Relaxed structures from a DFT study of the Ga vacancy at the As core of the 30° Shockley partial in GaAs (F-43m)

They can include metastable forms and reference structures, such as a clean host or a free molecule. Learned potentials proposed many of the starting structures, and made any amorphous part.

The defect in the dipole's cell (As288Ga287, charge -2, net moment 1 μB), relaxed in r2SCAN:
575
Lattice="21.4436 -19.6645 0.9696 20.3312 19.6645 -0.8532 0 0 16.0337" pbc="T T T"
As 12.498 9.421 -0.355
Ga 28.72 10.227 -0.291
As 17.182 6.128 -0.18
As 24.145 6.119 -0.152
Ga 26.452 6.936 -0.206
As 19.485 9.393 -0.163
As 26.423 9.385 -0.213
Ga 14.829 10.223 -0.231
Ga 21.802 10.21 -0.16
As 14.86 12.683 -0.204
Ga 24.125 13.489 -0.162
As 21.902 2.849 -0.069
Ga 17.23 3.673 -0.114
Ga 24.208 3.668 -0.096
Ga 19.502 6.938 -0.149
As 21.812 12.664 -0.127
Ga 17.192 13.492 -0.134
As 24.163 15.941 -0.09
Ga 15.133 0.404 0.04
Ga 22.009 0.396 0.048
As 17.262 15.947 -0.049
Ga 19.598 16.78 -0.029
As 12.877 -0.456 0.113
Ga 26.856 -2.857 0.241
Ga 12.942 -2.907 0.288
As 29.294 -6.931 0.407
As 31.644 -3.581 0.397
Ga 10.713 -6.272 0.461
Ga 31.623 -6.063 0.498
As 10.711 -3.868 0.454
As 8.386 -7.01 0.584
Ga 6.133 -2.861 0.671
As 6.277 -0.397 0.775
Ga 34.003 -2.805 0.86
Ga 4.021 0.439 0.912
As 41.248 -0.422 1.084
Ga 38.957 0.411 1.154
As 4.275 2.89 1.211
Ga 6.659 3.729 1.229
As 34.168 -0.363 1.278
As 6.64 6.18 1.404
Ga 34.494 3.747 1.504
As 34.529 6.189 1.534
Ga 8.985 6.946 1.564
Ga 11.329 10.264 1.623
As 11.404 2.82 1.675
As 32.193 2.993 1.674
As 13.683 6.132 1.728
Ga 29.907 6.994 1.67
As 29.889 9.431 1.688
As 9.561 -0.616 1.779
Ga 13.709 3.669 1.806
As 27.619 6.132 1.789
Ga 16.005 6.944 1.81
As 15.999 9.404 1.787
As 22.958 9.388 1.841
Ga 18.323 10.215 1.839
Ga 25.269 10.205 1.8
As 25.264 12.654 1.827
As 18.415 2.854 1.913
As 25.376 2.854 1.912
Ga 20.728 3.667 1.922
Ga 27.675 3.677 1.85
As 20.671 6.12 1.863
Ga 22.984 6.935 1.853
As 18.344 12.672 1.873
Ga 20.667 13.493 1.888
Ga 23.05 16.783 1.939
As 30.041 -0.406 1.955
Ga 25.51 0.402 2.011
As 20.726 15.948 1.969
As 16.238 -0.417 2.1
As 23.208 -0.421 2.051
Ga 11.725 0.401 2.075
Ga 18.54 0.403 2.065
As 18.744 -16.789 2.208
Ga 21.063 -15.966 2.174
As 21.034 -3.687 2.194
Ga 16.385 -2.868 2.216
Ga 23.346 -2.872 2.196
As 21.118 -13.507 2.255
Ga 16.503 -12.671 2.312
Ga 23.445 -12.696 2.265
As 16.502 -10.22 2.335
As 23.455 -10.234 2.297
Ga 18.813 -9.408 2.294
Ga 25.779 -9.416 2.343
As 18.785 -6.955 2.276
As 25.766 -6.956 2.315
Ga 21.097 -6.141 2.262
As 14.096 -3.703 2.299
As 28.049 -3.675 2.289
Ga 30.371 -2.819 2.323
Ga 14.145 -6.153 2.35
Ga 28.092 -6.132 2.384
Ga 9.552 -2.986 2.414
Ga 32.173 0.652 2.375
As 30.452 -10.241 2.496
Ga 11.872 -9.433 2.462
As 11.851 -6.992 2.483
As 32.795 -6.924 2.54
Ga 7.236 -6.191 2.6
As 7.248 -3.75 2.643
Ga 7.52 0.425 2.738
Ga 35.138 -6.145 2.758
As 35.196 -3.687 2.843
Ga 37.555 -2.887 2.933
As 2.893 -0.418 2.934
Ga 0.596 0.416 3.012
As 37.801 -0.434 3.139
Ga 35.517 0.368 3.241
As 7.795 2.843 3.28
As 35.624 2.857 3.459
Ga 10.161 3.577 3.615
As 10.161 6.073 3.603
Ga 33.381 6.99 3.559
Ga 31.085 3.844 3.689
As 31.051 6.257 3.676
Ga 12.483 6.931 3.705
As 12.493 9.41 3.655
Ga 28.735 10.224 3.712
As 28.839 2.861 3.842
As 17.183 6.124 3.83
Ga 26.46 6.947 3.798
As 19.487 9.393 3.845
As 26.43 9.397 3.794
Ga 14.823 10.222 3.779
Ga 21.805 10.212 3.849
As 14.848 12.686 3.807
Ga 24.135 13.491 3.849
As 14.914 2.853 3.85
As 21.906 2.852 3.936
Ga 17.236 3.668 3.9
Ga 24.209 3.669 3.91
As 24.153 6.123 3.854
Ga 19.503 6.937 3.861
As 21.819 12.667 3.881
Ga 17.182 13.491 3.88
As 24.187 15.948 3.92
Ga 22.042 0.4 4.043
Ga 28.91 0.381 3.981
As 17.242 15.947 3.97
Ga 19.575 16.777 3.986
As 19.746 -0.419 4.061
As 26.622 -0.421 4.06
Ga 15.037 0.406 4.09
As 22.205 -16.785 4.173
Ga 17.59 -15.966 4.23
Ga 24.544 -15.964 4.175
As 17.565 -3.69 4.217
As 24.525 -3.692 4.226
Ga 19.866 -2.871 4.188
As 12.72 -0.434 4.194
As 17.646 -13.506 4.3
As 24.595 -13.502 4.279
Ga 19.96 -12.689 4.267
As 19.968 -10.23 4.296
Ga 22.287 -9.417 4.297
As 15.322 -6.965 4.338
As 22.264 -6.959 4.277
Ga 17.624 -6.142 4.281
Ga 24.584 -6.146 4.303
Ga 12.929 -2.882 4.299
Ga 26.843 -2.865 4.258
Ga 26.923 -12.671 4.357
As 13.048 -10.24 4.433
As 26.95 -10.209 4.371
Ga 15.348 -9.412 4.351
As 29.297 -6.924 4.417
As 31.66 -3.577 4.403
Ga 29.286 -9.399 4.472
Ga 10.671 -6.142 4.484
Ga 31.629 -6.061 4.505
As 10.633 -3.671 4.498
As 8.382 -6.995 4.591
Ga 6.178 -2.895 4.696
As 6.417 -0.431 4.802
Ga 34.044 -2.842 4.854
Ga 4.103 0.413 4.932
Ga 32.259 0.648 4.86
As 41.178 -0.423 5.109
Ga 38.887 0.413 5.192
As 4.26 2.872 5.211
As 34.386 -0.428 5.273
Ga 6.614 3.672 5.281
As 6.648 6.139 5.389
Ga 34.516 3.752 5.485
As 34.537 6.193 5.544
As 32.232 2.974 5.637
Ga 8.988 6.926 5.569
Ga 11.325 10.257 5.631
As 11.379 2.784 5.727
As 13.67 6.111 5.741
Ga 29.902 7.001 5.706
As 29.889 9.435 5.706
Ga 13.71 3.643 5.824
Ga 27.665 3.682 5.828
As 27.614 6.136 5.797
Ga 15.998 6.933 5.818
As 15.993 9.394 5.793
As 22.957 9.385 5.849
Ga 18.32 10.207 5.846
Ga 25.268 10.198 5.81
As 25.257 12.644 5.843
As 30.242 -0.349 5.949
As 18.427 2.855 5.921
As 25.368 2.854 5.921
Ga 20.737 3.668 5.931
As 20.675 6.121 5.871
Ga 22.987 6.934 5.858
As 18.342 12.664 5.878
Ga 20.664 13.486 5.893
Ga 23.041 16.779 5.943
Ga 18.578 0.404 6.046
Ga 25.471 0.401 6.049
As 20.721 15.941 5.968
As 16.29 -0.423 6.064
As 23.179 -0.424 6.078
As 18.728 -16.788 6.221
Ga 21.05 -15.963 6.188
As 21.03 -3.689 6.21
Ga 16.4 -2.874 6.213
Ga 23.341 -2.874 6.21
As 21.11 -13.505 6.266
Ga 16.51 -12.668 6.32
Ga 23.434 -12.686 6.281
As 16.504 -10.218 6.349
As 23.453 -10.225 6.308
Ga 18.814 -9.407 6.307
As 18.783 -6.954 6.292
As 25.773 -6.943 6.327
Ga 14.157 -6.161 6.346
Ga 21.095 -6.143 6.276
As 14.112 -3.71 6.284
As 28.072 -3.655 6.295
Ga 30.4 -2.782 6.322
Ga 11.617 0.378 6.272
Ga 11.877 -9.446 6.439
Ga 25.778 -9.403 6.362
As 11.863 -7.009 6.433
Ga 28.102 -6.117 6.393
As 30.45 -10.257 6.5
As 32.789 -6.929 6.55
Ga 7.23 -6.213 6.621
Ga 9.523 -3.013 6.619
As 7.223 -3.777 6.692
Ga 35.13 -6.145 6.778
As 35.179 -3.685 6.878
As 2.873 -0.42 6.905
Ga 7.348 0.432 6.934
Ga 37.533 -2.876 6.955
Ga 0.59 0.415 6.987
As 9.512 -0.623 7.248
As 37.723 -0.417 7.197
Ga 35.426 0.444 7.332
As 7.757 2.848 7.319
As 35.609 2.902 7.481
As 10.15 6.078 7.618
Ga 33.373 6.995 7.568
Ga 10.144 3.591 7.652
Ga 31.086 3.726 7.675
As 31.07 6.178 7.675
Ga 12.479 6.928 7.716
As 12.489 9.406 7.662
Ga 28.723 10.218 7.721
As 28.811 2.885 7.84
As 17.186 6.13 7.838
Ga 26.453 6.935 7.81
As 26.424 9.383 7.804
Ga 14.823 10.213 7.787
As 14.854 12.676 7.812
Ga 28.995 0.44 7.913
As 14.935 2.849 7.863
As 21.902 2.849 7.95
Ga 17.245 3.677 7.905
Ga 24.208 3.668 7.921
As 24.145 6.119 7.865
Ga 19.506 6.938 7.868
As 19.484 9.392 7.854
Ga 21.801 10.206 7.858
As 21.805 12.658 7.891
Ga 17.187 13.487 7.884
Ga 24.116 13.477 7.862
As 24.139 15.925 7.933
As 26.692 -0.408 8.036
As 17.254 15.943 7.968
Ga 19.588 16.777 7.993
As 19.71 -0.418 8.089
Ga 15.196 0.408 8.076
Ga 22.011 0.397 8.067
As 22.204 -16.788 8.177
Ga 17.592 -15.962 8.25
Ga 24.541 -15.968 8.196
As 17.55 -3.686 8.235
As 24.534 -3.684 8.234
Ga 19.854 -2.869 8.201
As 12.954 -0.459 8.166
As 17.645 -13.503 8.313
As 24.595 -13.508 8.282
Ga 19.96 -12.689 8.282
As 19.971 -10.23 8.307
Ga 22.29 -9.416 8.311
As 22.269 -6.958 8.287
Ga 17.613 -6.14 8.295
Ga 24.589 -6.14 8.314
Ga 12.978 -2.919 8.305
Ga 26.854 -2.856 8.259
Ga 26.932 -12.706 8.362
As 13.027 -10.221 8.448
As 26.953 -10.235 8.374
Ga 15.336 -9.41 8.362
As 15.306 -6.959 8.355
As 29.293 -6.935 8.426
As 31.643 -3.583 8.415
Ga 29.284 -9.413 8.479
Ga 10.729 -6.305 8.483
Ga 31.622 -6.066 8.516
As 10.752 -3.9 8.491
As 8.393 -7.019 8.598
Ga 6.106 -2.908 8.719
As 6.146 -0.441 8.85
Ga 34.003 -2.806 8.878
Ga 3.912 0.42 8.984
As 41.241 -0.426 9.118
Ga 38.952 0.408 9.178
As 4.233 2.867 9.234
As 34.17 -0.364 9.294
Ga 6.602 3.657 9.345
As 6.64 6.126 9.413
Ga 34.494 3.746 9.523
As 34.529 6.189 9.553
Ga 8.981 6.918 9.594
Ga 11.323 10.251 9.641
As 11.408 2.799 9.722
As 32.192 2.993 9.691
As 13.677 6.125 9.747
Ga 29.907 6.995 9.686
As 29.889 9.432 9.706
As 9.548 -0.623 9.775
Ga 13.717 3.663 9.825
As 27.619 6.133 9.806
Ga 16.002 6.939 9.827
As 15.994 9.398 9.805
Ga 25.267 10.2 9.817
As 25.262 12.645 9.845
As 18.416 2.854 9.936
As 25.376 2.855 9.929
Ga 20.729 3.667 9.942
Ga 27.675 3.678 9.867
As 20.671 6.119 9.881
Ga 22.983 6.933 9.87
As 22.957 9.384 9.858
Ga 18.319 10.21 9.856
As 18.338 12.667 9.89
Ga 20.66 13.487 9.908
As 30.041 -0.407 9.972
Ga 25.51 0.402 10.029
As 20.714 15.94 9.986
Ga 23.035 16.775 9.971
As 16.252 -0.415 10.144
As 23.208 -0.42 10.07
Ga 11.736 0.375 10.105
Ga 18.551 0.404 10.094
As 18.744 -16.791 10.229
Ga 21.063 -15.967 10.204
As 21.035 -3.687 10.214
Ga 16.389 -2.867 10.239
Ga 23.346 -2.871 10.215
As 21.117 -13.509 10.277
Ga 16.503 -12.671 10.331
Ga 23.444 -12.7 10.298
As 23.455 -10.237 10.319
Ga 18.812 -9.408 10.313
As 18.785 -6.955 10.296
As 25.766 -6.962 10.334
Ga 21.097 -6.141 10.281
As 14.099 -3.7 10.333
As 28.048 -3.677 10.305
Ga 30.371 -2.82 10.34
As 16.501 -10.22 10.355
Ga 25.781 -9.425 10.37
Ga 14.144 -6.152 10.371
Ga 28.09 -6.134 10.402
Ga 9.552 -3.008 10.425
Ga 32.173 0.652 10.391
As 30.446 -10.263 10.511
Ga 11.872 -9.433 10.484
As 11.851 -6.993 10.517
As 32.791 -6.934 10.556
Ga 7.237 -6.208 10.616
As 7.251 -3.781 10.661
Ga 35.134 -6.15 10.776
Ga 7.424 0.331 10.825
As 35.193 -3.692 10.86
Ga 37.552 -2.89 10.953
As 2.875 -0.433 11.013
Ga 0.593 0.409 11.057
As 37.798 -0.437 11.163
Ga 35.516 0.367 11.261
As 7.78 2.773 11.333
As 35.623 2.856 11.477
As 10.151 6.056 11.628
Ga 33.379 6.992 11.578
Ga 10.141 3.554 11.662
Ga 31.084 3.846 11.706
As 31.05 6.26 11.695
Ga 12.472 6.92 11.727
As 12.488 9.401 11.673
Ga 28.735 10.227 11.73
As 17.176 6.12 11.848
Ga 26.46 6.948 11.816
As 26.429 9.396 11.812
Ga 14.819 10.217 11.797
As 14.846 12.682 11.825
As 14.897 2.852 11.878
As 28.839 2.861 11.859
Ga 17.224 3.663 11.919
Ga 24.209 3.669 11.928
As 24.153 6.122 11.872
Ga 19.498 6.933 11.878
As 19.483 9.388 11.861
Ga 21.8 10.206 11.866
As 21.815 12.659 11.897
Ga 17.179 13.488 11.898
Ga 24.13 13.487 11.868
As 24.189 15.932 11.932
Ga 28.91 0.381 11.997
As 21.906 2.851 11.955
As 17.24 15.944 11.989
Ga 19.574 16.773 12.008
As 19.749 -0.42 12.088
As 26.622 -0.421 12.077
Ga 15.001 0.405 12.116
Ga 22.044 0.4 12.065
As 22.212 -16.791 12.199
Ga 24.559 -15.983 12.24
As 17.563 -3.69 12.24
As 24.525 -3.692 12.243
Ga 19.864 -2.871 12.208
Ga 17.589 -15.967 12.25
As 17.645 -13.507 12.318
As 24.602 -13.518 12.304
Ga 19.96 -12.69 12.288
As 19.968 -10.231 12.315
Ga 22.287 -9.418 12.317
As 22.264 -6.96 12.295
Ga 17.622 -6.142 12.301
Ga 24.584 -6.147 12.32
Ga 12.898 -2.866 12.317
Ga 26.843 -2.866 12.274
As 12.672 -0.419 12.251
Ga 26.942 -12.717 12.396
As 26.956 -10.242 12.387
Ga 15.346 -9.409 12.37
As 15.319 -6.962 12.36
As 29.296 -6.932 12.431
As 31.659 -3.581 12.419
As 13.046 -10.238 12.455
Ga 29.284 -9.409 12.488
Ga 10.655 -6.112 12.507
Ga 31.627 -6.065 12.521
As 10.601 -3.64 12.54
As 8.378 -6.997 12.613
Ga 6.162 -2.844 12.677
Ga 34.043 -2.844 12.871
Ga 32.258 0.648 12.876
As 6.592 -0.477 12.972
Ga 4.268 0.352 12.956
As 41.172 -0.427 13.142
Ga 38.886 0.412 13.217
As 4.308 2.833 13.24
As 34.384 -0.43 13.291
Ga 6.688 3.575 13.44
As 6.666 6.082 13.422
Ga 34.515 3.752 13.501
As 34.537 6.193 13.561
Ga 8.982 6.926 13.596
Ga 11.324 10.258 13.648
As 32.23 2.973 13.654
Ga 29.901 7.006 13.725
As 29.886 9.44 13.727
As 11.325 2.773 13.771
Ga 13.659 3.629 13.845
Ga 27.666 3.683 13.845
As 13.659 6.104 13.76
As 27.614 6.137 13.815
Ga 15.988 6.927 13.835
As 15.991 9.39 13.811
Ga 25.264 10.197 13.828
As 18.42 2.853 13.938
As 25.369 2.854 13.938
Ga 20.731 3.666 13.948
As 20.671 6.118 13.888
Ga 22.984 6.932 13.875
As 22.954 9.382 13.866
Ga 18.318 10.205 13.862
As 25.257 12.639 13.858
As 18.344 12.663 13.895
Ga 20.667 13.487 13.909
As 30.241 -0.35 13.965
As 20.732 15.942 13.984
Ga 23.056 16.787 13.954
As 16.269 -0.422 14.082
As 23.182 -0.424 14.096
Ga 18.562 0.403 14.063
Ga 25.473 0.401 14.067
As 18.73 -16.788 14.239
Ga 21.054 -15.966 14.21
As 21.031 -3.689 14.227
Ga 16.381 -2.874 14.23
Ga 23.342 -2.874 14.226
As 21.114 -13.507 14.284
Ga 16.508 -12.667 14.337
Ga 23.44 -12.691 14.302
As 23.456 -10.229 14.324
Ga 18.813 -9.407 14.324
As 18.783 -6.954 14.309
As 25.774 -6.949 14.339
Ga 21.095 -6.143 14.292
As 14.09 -3.701 14.302
As 28.072 -3.657 14.31
Ga 30.4 -2.783 14.338
Ga 11.38 0.324 14.309
As 16.503 -10.218 14.366
Ga 25.783 -9.41 14.371
Ga 14.146 -6.15 14.363
Ga 28.103 -6.12 14.407
As 30.45 -10.256 14.515
Ga 11.871 -9.433 14.457
As 11.852 -6.995 14.451
As 32.789 -6.928 14.566
Ga 7.224 -6.197 14.64
As 7.214 -3.779 14.68
Ga 9.475 -2.851 14.66
Ga 35.13 -6.145 14.795
As 35.179 -3.685 14.895
As 2.919 -0.416 14.903
Ga 37.534 -2.877 14.973
Ga 0.631 0.415 14.996
As 37.717 -0.417 15.216
As 9.129 -0.477 15.284
Ga 35.422 0.444 15.349
As 7.787 2.634 15.437
As 35.607 2.902 15.497
As 10.165 6.108 15.637
Ga 33.372 6.996 15.583
Ga 10.027 3.627 15.661
Ga 31.086 3.726 15.691
As 31.07 6.178 15.692
Ga 12.482 6.947 15.733
Ga 28.996 0.44 15.93
As 14.917 2.849 15.874
As 28.811 2.884 15.857
As 19.706 -0.418 16.101
As 26.694 -0.409 16.053
As 22.22 -16.788 16.192
Ga 24.566 -15.986 16.203
As 17.546 -3.686 16.246
As 24.536 -3.684 16.248
Ga 19.85 -2.87 16.215
Ga 17.591 -15.962 16.264
As 17.645 -13.503 16.328
As 24.607 -13.517 16.294
Ga 19.96 -12.688 16.296
As 19.972 -10.23 16.322
Ga 22.291 -9.414 16.323
As 22.27 -6.957 16.302
Ga 17.61 -6.139 16.309
Ga 24.59 -6.141 16.326
Ga 26.944 -12.702 16.364
As 26.955 -10.231 16.385
Ga 15.335 -9.408 16.377
As 15.303 -6.958 16.367
As 13.025 -10.219 16.46
Ga 29.285 -9.407 16.492
